Relaxed crystal structures

RbTmS2 (R-3m), relaxed in r2SCAN+rVV10:
{"group": "R-3m", "cell": {"a": 3.981, "c": 22.818}, "sites": [["Rb", "3a", 0, 0, 0], ["Tm", "3b", 0, 0, 0.5], ["S", "6c", 0, 0, 0.2304]]}

CuInS2 (P3m1), relaxed in r2SCAN+rVV10:
{"group": "P3m1", "cell": {"a": 3.758, "c": 6.239}, "sites": [["In", "1a", 0, 0, 0], ["S", "1b", "1/3", "2/3", 0.2162], ["Cu", "1b", "1/3", "2/3", 0.5683], ["S", "1c", "2/3", "1/3", 0.7298]]}
